Relaxed surfaces of OBiBr (P4/nmm)

Miller indices refer to the conventional cell with roughly a = 3.9 Å, c = 8.1 Å. A slab's termination, or an adsorbate's site, needn't be the most stable one. Unless it was free, the lattice is the bulk crystal's, which may come from another functional.

A (001) slab (4 Bi, 4 Br and 4 O atoms), relaxed in r2SCAN+rVV10:
12
Lattice="3.9191 0 0 0 3.9191 0 0 0 28.2095" pbc="T T F"
Br 0 1.96 7.187
Bi 1.96 0 8.767
O 0 0 10.011
O 1.96 1.96 10.011
Bi 0 1.96 11.256
Br 1.96 0 12.808
Br 0 1.96 15.401
Bi 1.96 0 16.953
O 0 0 18.198
O 1.96 1.96 18.198
Bi 0 1.96 19.442
Br 1.96 0 21.022
